Relaxed structures from a DFT study of interstitial H near the interface of amorphous HfO2 on amorphous InGaZn4O7

They can include metastable forms and reference structures, such as a clean host or a free molecule. Learned potentials proposed many of the starting structures, and made any amorphous part.

A periodic cell (Ga11HHf40In11O157Zn44, net moment 1 μB), relaxed in r2SCAN:
264
Lattice="11 0 0 0 11 0 0 0 26.5684" pbc="T T T"
O 4.398 8.608 0.134
O 10.935 7.195 0.544
O 9.646 9.875 0.589
O 2.948 6.461 0.67
In 1.474 2.545 0.854
O 6.784 8.969 0.947
Zn 7.346 7.108 1.106
Zn 0.29 10.84 1.22
O 6.189 5.55 1.296
Zn 5.815 1.854 1.455
O 1.248 4.508 1.473
Zn 2.906 8.333 1.5
O 1.916 9.937 1.523
O 5.221 10.993 1.521
In 7.839 10.592 1.679
O 10.854 1.615 2.041
Zn 4.438 5.957 1.996
Zn 3.371 0.072 2.171
Zn 10.228 7.683 2.249
O 7.746 1.533 2.343
O 2.625 1.859 2.478
O 5.328 3.326 2.555
Zn 5.542 9.098 2.56
O 8.9 4.158 2.69
Zn 6.918 4.368 2.7
Ga 9.288 2.393 2.812
O 8.433 7.254 2.769
O 4.258 7.756 2.889
Zn 1.473 5.157 3.236
O 3.438 5.408 3.623
O 7.034 9.957 3.618
Zn 0.98 1.854 3.737
O 0.118 6.495 3.675
In 3.724 3.216 3.792
O 10.284 9.175 3.811
O 4.017 10.553 4
In 9.004 5.709 4.174
Zn 5.789 0.255 4.417
O 9.957 1.878 4.528
O 1.701 3.531 4.454
O 2.202 8.357 4.542
Zn 8.246 8.745 4.523
O 7.055 4.894 4.623
Ga 3.607 7.015 4.646
Zn 10.174 10.933 4.714
Ga 0.416 7.983 4.758
O 5.045 2.062 5.031
O 1.276 0.291 5.083
Ga 2.753 10.026 5.166
Zn 6.39 3.361 5.505
O 8.279 7.208 5.673
O 5.06 7.386 5.712
Zn 1.048 4.71 5.937
O 10.048 4.97 5.884
Zn 9.579 3.068 6.138
Zn 6.518 6.144 6.131
O 8.901 10.347 6.065
O 2.403 6.113 6.248
O 6.019 10.846 6.395
Ga 1.19 1.363 6.636
O 0.1 7.954 6.556
O 7.784 2.411 6.729
Zn 5.372 8.984 6.749
Zn 4.693 1.318 6.783
Ga 7.716 0.49 6.922
O 0.479 3.014 6.934
O 5.345 4.495 6.886
O 3.301 9.483 6.879
In 9.471 6.593 7.343
O 2.861 1.126 7.382
Zn 10.235 9.579 7.381
Zn 3.709 5.301 7.494
Zn 2.007 7.686 7.547
O 0.061 0.346 7.687
O 7.627 5.541 7.959
O 6.361 8.347 8.347
In 6.594 3.656 8.427
O 5.234 2.023 8.519
Ga 2.68 10.474 8.461
O 7.728 0.271 8.737
Zn 0.648 3.899 8.729
O 10.704 5.59 8.739
O 3.486 6.918 8.844
O 9.423 8.402 8.75
O 1.44 9.128 8.809
O 2.611 4.162 8.887
Zn 3.324 2.374 9.213
Ga 0.239 0.947 9.432
Zn 4.646 8.368 9.443
Zn 5.77 0.537 9.61
In 6.738 6.465 9.609
O 4.204 10.263 9.593
O 2.045 0.798 9.818
O 10.669 2.616 9.819
In 7.726 9.349 9.793
O 5.344 4.906 10.038
In 10.963 8.96 10.32
Zn 8.288 1.372 10.412
O 7.375 3.132 10.419
O 10.116 10.898 10.389
In 3.289 5.528 10.451
Ga 10.294 5.933 10.472
O 8.439 6.138 10.88
O 6.055 8.013 10.858
O 4.067 2.118 11.053
O 0.56 7.124 11.077
O 6.925 10.998 11.091
Zn 5.576 3.366 11.364
In 3.336 0.009 11.523
O 8.953 8.878 11.503
Zn 8.422 4.284 11.637
O 10.42 4.57 11.733
Zn 10.769 2.643 11.774
O 1.595 9.813 11.924
O 2.281 4.616 12.086
O 3.719 6.896 12.118
Zn 2.079 7.972 12.172
Zn 9.408 10.645 12.241
O 9.085 1.616 12.296
Zn 2.736 2.692 12.397
Zn 8.302 7.397 12.54
Ga 5.174 7.967 12.561
O 4.712 9.757 12.589
Zn 6.383 10.796 12.933
O 1.016 1.843 12.983
Zn 0.58 5.463 13.066
O 5.146 4.024 13.174
O 6.546 7.044 13.42
O 3.707 0.957 13.469
O 8.186 4.124 13.57
Zn 3.494 5.151 13.607
Zn 1.049 10.887 13.682
O 6.539 1.627 13.784
O 1.387 7.142 13.778
Ga 8.268 2.289 13.857
O 9.543 6.684 13.884
O 10.21 9.997 13.877
Zn 6.484 5.104 13.97
Zn 10.742 8.145 14.311
O 7.155 9.602 14.283
O 2.954 3.233 14.398
O 10.94 4.293 14.643
Zn 4.079 10.28 14.597
Hf 4.803 2.253 14.673
O 4.512 8.23 14.735
O 2.179 9.754 14.889
Hf 1.141 2.715 14.988
O 9.306 1.544 15.182
Hf 9.28 5.272 15.332
O 3.105 5.779 15.44
Hf 2.574 7.736 15.412
Hf 8.736 10.348 15.359
Hf 6.505 7.857 15.517
O 0.967 0.885 15.619
O 7.26 5.907 15.611
O 4.761 0.705 16.023
O 5.105 3.781 16.044
O 0.635 7.972 16.15
O 8.463 8.361 16.105
O 8.198 3.776 16.24
O 7.527 0.478 16.541
O 10.227 10.024 16.627
O 1.847 3.328 16.82
Hf 1.295 10.287 16.857
O 5.372 6.565 17.015
O 5.873 9.107 17.009
Hf 3.397 4.652 17.114
O 9.811 6.035 17.124
Hf 8.731 2.077 17.216
O 2.887 8.772 17.197
Hf 6.598 4.72 17.37
Hf 10.078 8.045 17.443
Hf 5.838 0.075 17.657
O 1.944 0.691 18.091
O 10.256 3.521 18.062
Hf 4.467 7.929 18.178
O 10.15 1.042 18.299
O 7.241 2.861 18.331
O 2.976 6.226 18.34
Hf 0.914 2.303 18.511
O 4.886 4.269 18.507
O 0.309 9.389 18.637
O 7.68 5.821 18.75
O 8.737 8.655 18.913
O 7.49 0.279 19.004
O 4.727 9.876 18.968
O 5.083 1.485 19.21
O 2.311 3.786 19.244
Hf 9.566 5.106 19.177
O 0.291 6.833 19.333
Hf 9.356 10.599 19.546
O 5.616 7.405 19.827
Hf 4.186 3.22 20.085
Hf 1.844 5.659 20.092
Hf 7.205 1.974 20.307
Hf 7.647 7.661 20.274
O 8.647 3.623 20.379
Hf 1.056 8.754 20.356
O 0.628 1.982 20.518
O 2.386 10.296 20.566
Hf 4.346 10.957 20.557
O 10.938 4.66 20.739
O 2.733 7.559 20.659
O 8.978 1.1 20.849
O 8.976 6.392 20.934
O 10.874 10.329 21.04
O 5.897 3.399 21.108
O 3.33 1.654 21.197
O 3.582 4.997 21.205
O 8.34 9.503 21.281
O 6.155 0.505 21.429
Hf 10.01 2.72 21.563
Hf 4.678 7.351 21.661
Hf 1.58 0.703 21.84
O 4.699 9.423 21.891
O 6.696 7.966 22.147
O 10.964 7.971 22.054
O 1.402 5.912 22.322
Hf 10.219 5.871 22.45
O 5.751 5.864 22.642
O 7.852 2.509 22.673
Hf 6.586 10.019 22.701
Hf 9.867 9.859 22.807
O 10.832 1.13 22.946
O 1.73 3.229 22.956
Hf 6.54 4.043 22.967
O 1.647 9.714 23.019
Hf 2.949 4.655 23.149
O 10.297 3.917 23.202
O 8.275 5.461 23.441
O 3.581 7.264 23.378
Hf 1.566 7.705 23.43
O 4.622 3.46 23.626
O 8.274 10.856 23.567
O 8.843 8.208 23.719
O 2.342 0.98 23.803
Hf 7.083 7.048 24.066
O 5.72 0.582 24.236
Hf 0.538 2.446 24.491
O 10.973 6.685 24.466
O 6.08 8.882 24.505
Hf 7.745 1.498 24.642
O 10.743 9.666 24.716
Hf 4.054 1.865 24.847
Zn 9.139 4.118 24.891
O 2.459 5.646 24.876
O 7.18 3.561 24.972
Hf 1.831 10.413 25.021
O 9.542 2.066 25.118
O 5.586 6.102 25.244
O 2.118 8.38 25.283
Hf 3.901 7.142 25.491
Hf 9.851 8.024 25.53
O 2.392 2.898 25.586
O 10.99 4.111 25.735
O 3.663 0.004 25.769
O 8.175 7.004 25.893
O 0.818 0.859 26.077
Hf 5.568 10.169 26.057
O 7.313 0.36 26.301
Zn 5.914 4.395 26.265
O 5.098 2.601 26.364
Hf 1.085 5.664 26.402
H 9.511 10.47 26.392

A periodic cell (Ga11HHf40In11O157Zn44, charge -1), relaxed in r2SCAN:
264
Lattice="11 0 0 0 11 0 0 0 26.5684" pbc="T T T"
O 4.452 8.63 0.108
O 3 6.491 0.625
O 10.967 7.096 0.564
In 1.482 2.554 0.839
O 9.749 9.453 0.752
O 6.834 9.046 0.925
Zn 7.344 7.157 1.099
Zn 0.086 10.849 1.053
O 6.191 5.587 1.28
O 1.859 9.998 1.33
Zn 2.874 8.396 1.363
O 5.149 0.026 1.5
Zn 5.822 1.873 1.459
O 1.382 4.52 1.47
In 8.046 10.602 1.653
O 10.839 1.725 1.936
Zn 4.411 5.936 1.948
Zn 3.295 0.069 2.124
Zn 10.173 7.977 2.178
O 7.642 1.62 2.273
O 2.582 1.85 2.492
O 5.237 3.4 2.509
Zn 5.545 9.186 2.454
O 8.862 4.183 2.626
Ga 9.236 2.404 2.72
Zn 6.889 4.362 2.667
O 8.421 7.262 2.768
O 4.262 7.819 2.777
H 9.511 10.937 2.793
Zn 1.474 5.159 3.244
O 3.433 5.47 3.65
O 6.985 9.946 3.609
Zn 0.901 1.85 3.701
O 0.108 6.404 3.722
In 3.673 3.215 3.768
O 10.282 8.999 3.971
O 3.944 10.55 3.972
In 9.023 5.699 4.11
Zn 5.734 0.217 4.381
Zn 8.178 8.626 4.371
Zn 9.92 10.912 4.448
O 9.92 1.953 4.458
O 1.687 3.513 4.471
Ga 3.706 7.152 4.466
O 7.048 4.878 4.601
O 2.201 8.315 4.598
Ga 0.429 7.843 4.831
O 5.004 2.055 5.005
O 1.237 0.298 5.051
Ga 2.686 10.04 5.151
Zn 6.33 3.366 5.463
O 8.226 7.19 5.67
O 5.031 7.405 5.694
Zn 0.948 4.64 5.942
O 9.963 4.942 5.892
Zn 9.502 3.043 6.068
Zn 6.494 6.143 6.076
O 8.915 10.495 6.065
O 5.983 10.859 6.385
O 2.204 6 6.452
Ga 1.135 1.312 6.608
O 0.057 7.909 6.626
O 7.712 2.435 6.733
Zn 5.324 9.004 6.748
Zn 4.627 1.294 6.752
Ga 7.661 0.52 6.918
O 0.369 2.93 6.942
O 5.322 4.511 6.872
O 3.306 9.577 6.86
In 9.423 6.559 7.326
Zn 10.135 9.567 7.285
O 2.811 1.181 7.401
Zn 3.66 5.254 7.465
O 0.198 0.186 7.74
Zn 1.874 7.526 7.672
O 7.598 5.522 7.986
O 6.321 8.347 8.343
In 6.564 3.647 8.407
Ga 2.632 10.452 8.443
O 5.216 2.015 8.487
O 7.702 0.27 8.732
Zn 0.62 3.874 8.703
O 10.671 5.571 8.74
O 9.376 8.41 8.731
O 2.576 4.119 8.922
O 3.518 6.863 8.871
O 1.535 9.009 8.91
Zn 3.298 2.335 9.196
Ga 0.241 0.913 9.44
Zn 4.604 8.363 9.446
Zn 5.741 0.54 9.597
In 6.702 6.458 9.609
O 4.191 10.259 9.575
O 2.038 0.755 9.842
O 10.653 2.578 9.806
In 7.687 9.342 9.786
O 5.348 4.868 10.041
In 10.926 8.93 10.275
Zn 8.277 1.344 10.412
O 7.369 3.103 10.398
O 10.104 10.871 10.389
In 3.298 5.481 10.455
Ga 10.261 5.906 10.473
O 8.409 6.113 10.881
O 6.033 7.995 10.857
O 4.072 2.088 11.034
O 0.502 7.111 11.095
O 6.896 10.987 11.08
Zn 5.58 3.328 11.36
O 8.919 8.862 11.489
In 3.331 10.973 11.514
Zn 8.399 4.255 11.63
O 10.404 4.538 11.723
Zn 10.761 2.616 11.765
O 1.59 9.792 11.936
O 2.275 4.587 12.081
O 3.705 6.875 12.11
Zn 2.055 7.948 12.163
Zn 9.413 10.612 12.243
O 9.078 1.586 12.294
Zn 2.742 2.659 12.386
Zn 8.296 7.381 12.542
Ga 5.16 7.94 12.578
O 4.713 9.734 12.583
Zn 6.383 10.775 12.932
O 1.016 1.82 12.961
Zn 0.565 5.446 13.057
O 5.144 4.005 13.158
O 6.545 7.019 13.418
O 3.716 0.935 13.453
O 8.177 4.097 13.558
Zn 3.485 5.125 13.601
Zn 1.056 10.854 13.677
O 6.543 1.61 13.777
O 1.396 7.112 13.78
Ga 8.276 2.266 13.867
O 9.551 6.661 13.872
O 10.213 9.963 13.873
Zn 6.478 5.077 13.979
Zn 10.753 8.115 14.325
O 7.173 9.586 14.273
O 2.952 3.203 14.384
O 10.937 4.267 14.624
Zn 4.083 10.261 14.593
Hf 4.806 2.235 14.668
O 4.525 8.207 14.72
O 2.194 9.717 14.88
Hf 1.137 2.687 14.973
O 9.333 1.527 15.181
Hf 9.286 5.252 15.332
O 3.123 5.752 15.427
Hf 2.589 7.709 15.424
Hf 8.753 10.32 15.367
Hf 6.515 7.842 15.528
O 0.993 0.847 15.583
O 7.271 5.888 15.605
O 4.768 0.69 16.015
O 5.114 3.764 16.028
O 8.477 8.342 16.108
O 8.209 3.75 16.225
O 0.656 7.942 16.155
O 7.538 0.469 16.522
O 10.258 9.995 16.621
O 1.843 3.306 16.796
Hf 1.321 10.276 16.857
O 5.396 6.577 17.013
O 5.883 9.109 17.002
Hf 3.4 4.622 17.109
O 9.829 6.023 17.106
Hf 8.74 2.06 17.229
O 2.912 8.777 17.189
Hf 6.619 4.716 17.376
Hf 10.112 8.026 17.466
Hf 5.856 0.076 17.657
O 1.962 0.696 18.068
O 10.267 3.513 18.056
Hf 4.479 7.925 18.194
O 10.181 1.03 18.283
O 7.26 2.874 18.334
O 2.984 6.223 18.287
Hf 0.925 2.302 18.511
O 4.903 4.271 18.491
O 0.343 9.39 18.647
O 7.707 5.809 18.732
O 8.759 8.67 18.905
O 7.528 0.311 18.985
O 4.751 9.882 18.966
O 5.1 1.492 19.194
O 2.338 3.799 19.202
Hf 9.592 5.111 19.178
O 0.292 6.833 19.289
Hf 9.385 10.604 19.564
O 5.663 7.423 19.82
Hf 4.207 3.231 20.085
Hf 1.862 5.673 20.069
Hf 7.237 1.996 20.322
Hf 7.684 7.692 20.296
O 8.68 3.642 20.372
Hf 1.101 8.78 20.37
O 0.661 1.995 20.512
O 2.795 7.578 20.561
O 2.416 10.319 20.55
Hf 4.377 10.975 20.554
O 10.98 4.671 20.725
O 9.015 1.126 20.836
O 9.009 6.408 20.931
O 5.919 3.421 21.096
O 10.908 10.349 21.052
O 3.359 1.67 21.195
O 3.592 5.004 21.169
O 8.373 9.521 21.269
O 6.188 0.524 21.419
Hf 10.045 2.747 21.566
Hf 4.712 7.385 21.657
Hf 1.609 0.711 21.855
O 4.733 9.452 21.885
O 10.988 8.001 22.052
O 6.729 7.997 22.152
O 1.437 5.965 22.291
Hf 10.251 5.906 22.472
O 7.879 2.546 22.644
O 5.769 5.885 22.601
Hf 6.615 10.051 22.72
Hf 9.903 9.871 22.842
O 10.861 1.163 22.934
O 1.764 3.27 22.951
Hf 6.573 4.077 22.965
O 1.718 9.733 23.01
Hf 2.984 4.696 23.128
O 10.331 3.956 23.194
O 3.591 7.302 23.345
O 8.302 5.495 23.43
Hf 1.556 7.732 23.473
O 8.31 10.902 23.545
O 4.651 3.491 23.611
O 2.358 1.012 23.803
O 8.857 8.277 23.768
Hf 7.142 7.089 24.084
O 5.771 0.605 24.222
Hf 0.577 2.466 24.485
O 10.984 6.713 24.463
O 6.09 8.905 24.499
Hf 7.785 1.514 24.664
O 10.836 9.643 24.688
Hf 4.085 1.898 24.839
O 2.493 5.688 24.841
Zn 9.18 4.149 24.897
O 7.218 3.587 24.96
Hf 1.874 10.436 25.048
O 9.577 2.112 25.088
O 5.626 6.109 25.209
O 2.174 8.402 25.299
Hf 3.955 7.174 25.452
O 2.433 2.919 25.587
O 3.712 0.038 25.739
O 0.029 4.108 25.742
Hf 9.87 8.109 25.656
O 8.196 7.018 25.901
O 0.821 0.895 26.032
Hf 5.622 10.213 26.07
O 7.358 0.392 26.313
O 5.141 2.622 26.346
Zn 5.951 4.418 26.255
Hf 1.13 5.659 26.4

A periodic cell (Ga11HHf40In11O157Zn44, charge -1), relaxed in r2SCAN:
264
Lattice="11 0 0 0 11 0 0 0 26.5684" pbc="T T T"
H 1.251 9.579 0.103
O 4.302 8.639 0.205
O 10.926 7.076 0.52
O 2.907 6.539 0.703
In 1.484 2.441 0.854
O 6.739 8.973 0.924
O 9.719 9.464 0.888
Zn 7.333 7.119 1.102
Zn 0.402 10.566 1.132
O 6.173 5.548 1.313
Zn 5.939 1.792 1.405
O 1.295 4.418 1.485
In 8.023 10.505 1.539
Zn 2.833 8.45 1.573
O 5.172 10.989 1.556
Zn 4.426 6.061 1.954
O 10.914 1.486 2.057
Zn 10.168 7.902 2.158
Zn 3.402 0.073 2.323
O 7.84 1.429 2.284
O 1.874 9.912 2.34
O 2.689 1.879 2.486
O 5.465 3.215 2.6
Zn 5.571 9.154 2.555
O 8.942 4.091 2.678
Zn 6.968 4.367 2.675
Ga 9.355 2.32 2.761
O 8.433 7.22 2.775
O 4.305 7.789 2.938
Zn 1.497 5.139 3.223
O 3.478 5.406 3.609
O 0.146 6.492 3.634
O 7.12 9.963 3.576
Zn 1.041 1.798 3.714
In 3.788 3.222 3.742
O 10.261 9.14 3.928
In 9.085 5.685 4.112
O 4.139 10.543 4.131
Zn 5.914 0.26 4.411
Zn 8.246 8.653 4.419
O 9.982 1.859 4.522
O 1.756 3.498 4.457
O 7.126 4.879 4.616
Ga 3.683 7.014 4.625
O 2.243 8.275 4.69
Zn 10.176 10.921 4.698
Ga 0.438 7.941 4.751
O 5.081 2.059 5.044
O 1.316 0.287 5.107
Ga 2.761 9.998 5.13
Zn 6.412 3.362 5.468
O 8.311 7.185 5.665
O 5.082 7.353 5.77
Zn 1.085 4.663 5.927
O 10.086 4.948 5.859
Zn 9.602 3.054 6.092
Zn 6.576 6.135 6.101
O 8.956 10.416 6.127
O 2.411 6.046 6.299
O 6.074 10.848 6.414
Ga 1.224 1.343 6.645
O 0.119 7.921 6.567
O 7.81 2.429 6.749
Zn 5.384 8.999 6.737
Zn 4.708 1.28 6.764
O 0.486 2.979 6.94
O 5.389 4.49 6.879
O 3.326 9.507 6.89
Ga 7.748 0.513 6.958
In 9.504 6.57 7.316
O 2.892 1.152 7.42
Zn 10.244 9.555 7.36
Zn 3.755 5.287 7.491
Zn 2.037 7.665 7.517
O 0.167 0.278 7.725
O 7.658 5.532 7.968
In 6.624 3.646 8.408
O 6.379 8.357 8.35
O 5.272 2.013 8.502
Ga 2.686 10.459 8.46
Zn 0.672 3.884 8.722
O 10.704 5.56 8.73
O 7.752 0.282 8.77
O 3.536 6.899 8.844
O 9.436 8.391 8.75
O 1.503 9.068 8.841
O 2.632 4.145 8.895
Zn 3.352 2.356 9.193
Zn 4.655 8.372 9.445
Ga 0.264 0.929 9.451
Zn 5.771 0.546 9.629
In 6.743 6.471 9.588
O 4.22 10.261 9.594
O 2.065 0.775 9.84
O 10.688 2.599 9.81
In 7.737 9.348 9.794
O 5.367 4.899 10.025
In 10.98 8.947 10.304
Zn 8.288 1.36 10.433
O 7.384 3.123 10.403
In 3.31 5.518 10.445
O 10.136 10.882 10.402
Ga 10.288 5.923 10.455
O 8.437 6.132 10.863
O 6.063 7.999 10.857
O 4.09 2.108 11.034
O 0.549 7.107 11.072
O 6.921 10.986 11.101
Zn 5.585 3.364 11.354
O 8.954 8.87 11.495
In 3.333 10.991 11.521
Zn 8.417 4.282 11.623
O 10.414 4.556 11.711
Zn 10.763 2.634 11.77
O 1.59 9.791 11.914
O 2.284 4.604 12.062
O 3.719 6.894 12.094
Zn 2.074 7.955 12.168
Zn 9.418 10.627 12.249
O 9.082 1.601 12.297
Zn 2.737 2.675 12.372
Zn 8.299 7.393 12.531
Ga 5.171 7.958 12.569
O 4.714 9.748 12.576
Zn 6.378 10.791 12.945
O 1.018 1.821 12.95
Zn 0.56 5.456 13.053
O 5.13 4.023 13.154
O 3.702 0.944 13.449
O 6.554 7.036 13.408
O 8.161 4.107 13.538
Zn 3.466 5.125 13.613
Zn 1.043 10.867 13.673
O 6.525 1.628 13.777
O 1.389 7.117 13.765
Ga 8.258 2.277 13.864
O 9.549 6.66 13.853
O 10.206 9.969 13.881
Zn 6.464 5.098 13.957
Zn 10.738 8.117 14.326
O 7.161 9.596 14.279
O 2.934 3.213 14.366
O 10.915 4.259 14.603
Zn 4.072 10.27 14.59
Hf 4.785 2.251 14.67
O 4.517 8.211 14.701
O 2.178 9.726 14.858
Hf 1.125 2.694 14.972
O 9.305 1.524 15.176
Hf 9.256 5.247 15.303
O 3.085 5.758 15.438
Hf 2.579 7.72 15.405
Hf 8.743 10.318 15.381
Hf 6.509 7.851 15.522
O 0.967 0.854 15.576
O 7.242 5.892 15.59
O 4.747 0.697 16.005
O 5.061 3.772 16.032
O 0.643 7.94 16.138
O 8.465 8.338 16.1
O 8.162 3.745 16.191
O 7.525 0.456 16.544
O 10.242 9.989 16.639
O 1.817 3.319 16.793
Hf 1.302 10.272 16.848
O 5.361 6.577 16.995
O 5.867 9.113 17.001
Hf 3.355 4.659 17.143
O 9.789 6.009 17.065
Hf 8.711 2.076 17.211
O 2.909 8.788 17.159
Hf 6.58 4.712 17.355
Hf 10.115 7.994 17.475
Hf 5.82 0.084 17.66
O 10.219 3.513 18.036
O 1.913 0.705 18.061
Hf 4.466 7.935 18.172
O 10.127 1.03 18.288
O 7.212 2.856 18.309
O 2.959 6.267 18.337
Hf 0.876 2.311 18.504
O 4.865 4.283 18.495
O 0.383 9.331 18.616
O 7.666 5.8 18.692
O 8.745 8.656 18.902
O 7.441 0.289 19.012
O 4.705 9.89 18.963
O 5.054 1.506 19.197
O 2.28 3.832 19.195
Hf 9.544 5.121 19.157
O 0.179 6.749 19.212
Hf 9.3 10.613 19.552
O 5.614 7.43 19.824
Hf 4.151 3.261 20.093
Hf 1.768 5.679 20.098
Hf 7.169 2.004 20.315
Hf 7.638 7.725 20.314
O 8.61 3.638 20.36
Hf 1.06 8.86 20.395
O 0.602 2.028 20.502
O 2.361 10.38 20.536
Hf 4.322 10.996 20.546
O 10.901 4.672 20.723
O 2.659 7.584 20.686
O 8.938 1.131 20.837
O 8.91 6.394 20.94
O 10.819 10.392 21.009
O 5.86 3.425 21.107
O 3.308 1.702 21.177
O 3.537 5.014 21.181
O 8.315 9.517 21.251
O 6.114 0.527 21.438
Hf 9.977 2.759 21.558
Hf 4.672 7.369 21.663
Hf 1.552 0.766 21.856
O 4.626 9.447 21.894
O 10.899 7.984 21.981
O 6.654 8.032 22.183
O 1.345 5.908 22.298
Hf 10.163 5.916 22.482
O 5.767 5.889 22.603
O 7.806 2.535 22.66
Hf 9.829 9.871 22.803
Hf 6.478 10.075 22.773
O 10.804 1.192 22.934
O 1.524 9.748 22.904
O 1.71 3.274 22.969
Hf 6.506 4.07 22.983
O 10.25 3.962 23.181
Hf 2.939 4.707 23.16
O 3.54 7.117 23.311
Hf 1.539 7.718 23.341
O 8.245 5.495 23.478
O 8.22 10.883 23.542
O 4.593 3.491 23.635
O 2.354 1.003 23.768
O 8.806 8.261 23.757
Hf 7.075 7.096 24.104
O 5.659 0.564 24.231
O 10.973 6.786 24.414
Hf 0.501 2.497 24.499
O 5.941 8.871 24.544
Hf 7.718 1.51 24.651
O 10.707 9.714 24.673
Hf 3.994 1.889 24.872
Zn 9.091 4.158 24.894
O 2.461 5.65 24.921
O 7.135 3.574 24.972
Hf 1.731 10.426 24.985
O 9.488 2.117 25.089
O 2.261 8.437 25.069
O 5.567 6.123 25.254
Hf 3.864 7.182 25.492
O 2.379 2.958 25.593
Hf 9.861 8.124 25.627
O 10.926 4.143 25.717
O 3.583 0.053 25.816
O 8.178 7.051 25.905
O 0.766 0.98 26.002
Hf 5.473 10.191 26.109
O 7.229 0.394 26.311
Zn 5.86 4.404 26.264
O 5.083 2.6 26.386
Hf 1.088 5.6 26.441
